Crystal record: Ca4SbI5 (I4/mmm)

This crystal was modelled from Mg4AsI5 (I4/mmm; itself a randomly generated crystal) by replacing Mg by Ca, then replacing As by Bi, then replacing Bi by Sb.

How was it computed?
VASP relaxed the cell in PBE+D3(BJ), with PBE PAW potentials (Ca_sv, Sb, I), a 450 eV cutoff, Gaussian smearing of 0.02 eV. That geometry also served for the hybrid HSE06@PBE (GPAW). A copy was also relaxed with the machine-learned potential PET-OMAD-S+D3(BJ).

Computing times, on virtual CPUs of a shared server
Method | k-points | One run
PBE+D3(BJ) (VASP) | 4×4×4 | not given
r2SCAN+D4 (VASP) | 4×4×4 | not given
HSE06@PBE (GPAW) | 3×3×3 | 11 min on 4 CPUs
PET-OMAD-S+D3(BJ) | n/a | under 1 s on 1 CPU
One run is the wall time to compute the 10-atom cell from scratch, at fixed geometry with those k-points, plus any analysis of its bands, orbitals and charges, which differs between methods.

A machine-learned potential finds that this structure, once disturbed, distorts and gains at least 70 meV per atom. Spin-orbit coupling is left out of the properties listed below, though the crystal holds I. The formation energy's elemental references include the I2 molecule.

Where are the atoms?
The crystal is tetragonal (I4/mmm). Its primitive cell in POSCAR format:
Ca4SbI5
1.0
-6.2301 0 0
0 6.2301 0
3.115 -3.115 -10.4131
Ca Sb I
4 1 5
Direct
0.5 0 0
0 0.5 0
0.6442 0.6442 0.2884
0.3558 0.3558 0.7116
0.5 0.5 0
0 0 0
0.6534 0.1534 0.3068
0.1534 0.6534 0.3068
0.8466 0.3466 0.6932
0.3466 0.8466 0.6932

What is known of its stability?
At 0 K, PBE+D3(BJ) finds it unstable against strain.

What does the calculation predict?
Property | Method and value
Band gap (eV) | PBE+D3(BJ) gives 1.74, HSE06@PBE gives 2.65
Formation energy (eV/atom) | PBE+D3(BJ) gives −1.639, PET-OMAD-S+D3(BJ) gives −1.675
Volume per atom (Å³) | PBE+D3(BJ) gives 40.42, PET-OMAD-S+D3(BJ) gives 37.44
Harmonic-mean electron mass (m_e) | PBE+D3(BJ) gives 0.400

In PBE+D3(BJ) the gap is direct; the valence edge is mainly Sb p; the conduction edge is mainly Ca d.